Relaxed surfaces of PdCdSb (F-43m)

Miller indices refer to the conventional cell with roughly a = 6.5 Å. A slab's termination, or an adsorbate's site, needn't be the most stable one. Unless it was free, the lattice is the bulk crystal's, which may come from another functional.

A (111) slab (4 Cd, 4 Pd and 4 Sb atoms), relaxed in r2SCAN with the first 6 atoms held:
12
Lattice="4.5284 0 0 -2.2642 3.9217 0 0 0 27.3211" pbc="T T F"
Cd 0 0 10.887
Pd 0 2.614 11.812
Sb 2.264 1.307 12.736
Cd 0 2.614 14.585
Pd 2.264 1.307 15.509
Sb 0 0 16.434
Cd 2.264 1.307 7.414
Pd 0 0 8.176
Sb 0 2.614 8.924
Cd 2.264 1.307 18.299
Pd 0 0 19.178
Sb 0 2.614 19.959

A (110) slab (7 Cd, 7 Pd and 7 Sb atoms), relaxed in r2SCAN:
21
Lattice="4.5284 0 0 0 6.4042 0 0 0 27.9653" pbc="T T F"
Cd 2.264 1.543 7.249
Sb 2.264 4.825 7.158
Pd 0 6.315 7.318
Sb 0 1.613 9.43
Pd 2.264 3.24 9.451
Cd 0 4.77 9.498
Pd 0 0.022 11.716
Cd 2.264 1.624 11.708
Sb 2.264 4.829 11.733
Sb 0 1.615 13.983
Pd 2.264 3.236 13.983
Cd 0 4.831 13.983
Pd 0 0.022 16.25
Sb 2.264 4.829 16.233
Cd 2.264 1.624 16.258
Sb 0 1.613 18.536
Pd 2.264 3.24 18.514
Cd 0 4.77 18.467
Pd 0 6.315 20.647
Cd 2.264 1.543 20.716
Sb 2.264 4.825 20.808

A (331) slab (10 Cd, 10 Pd and 10 Sb atoms), relaxed in r2SCAN with the first 12 atoms held:
30
Lattice="4.5284 0 0 2.2642 9.8695 0 0 0 28.3376" pbc="T T F"
Cd 2.264 2.597 11.598
Pd 4.528 1.039 11.965
Sb 4.528 9.35 12.332
Cd 4.528 6.233 13.067
Pd 2.264 4.675 13.434
Sb 4.528 3.117 13.801
Cd 0 0 14.536
Pd 4.528 8.311 14.903
Sb 2.264 6.753 15.271
Cd 2.264 3.636 16.005
Pd 4.528 2.078 16.373
Sb 2.264 0.519 16.74
Cd 2.264 1.243 7.548
Pd 2.264 9.609 7.734
Sb 4.528 8.112 7.861
Cd 4.528 5.197 8.598
Pd 2.264 3.62 9.059
Sb 4.528 2.104 9.24
Cd 2.264 8.747 10.235
Pd 4.528 7.239 10.513
Sb 2.264 5.682 10.845
Cd 4.528 7.362 17.557
Pd 2.264 5.782 17.778
Sb 4.528 4.2 18.155
Cd 4.528 0.889 18.887
Pd 4.528 9.326 19.465
Sb 2.264 7.719 19.748
Cd 2.264 4.681 20.338
Pd 4.528 3.023 20.54
Sb 2.264 1.69 21.038

A (211) slab (10 Cd, 10 Pd and 10 Sb atoms), relaxed in r2SCAN with the first 12 atoms held:
30
Lattice="4.5284 0 0 0 11.0924 0 0 0 26.1452" pbc="T T F"
Pd 2.264 0 11.112
Sb 2.264 2.773 11.112
Cd 2.264 8.319 11.112
Cd 0 4.622 12.419
Pd 0 7.395 12.419
Sb 0 10.168 12.419
Cd 2.264 0.924 13.726
Pd 2.264 3.697 13.726
Sb 2.264 6.471 13.726
Pd 0 0 15.033
Sb 0 2.773 15.033
Cd 0 8.319 15.033
Sb 0 2.682 7.224
Pd 0 0.022 7.406
Cd 0 8.358 7.514
Cd 2.264 4.322 8.198
Sb 2.264 10.155 8.414
Pd 2.264 7.207 8.62
Pd 0 3.701 9.772
Sb 0 6.377 9.798
Cd 0 0.983 9.885
Sb 2.264 10.107 16.226
Pd 2.264 7.373 16.344
Cd 2.264 4.609 16.402
Sb 0 6.49 17.608
Cd 0 1.02 17.674
Pd 0 3.729 17.689
Pd 2.264 11.022 18.644
Cd 0 9.258 18.751
Sb 2.264 2.704 18.874
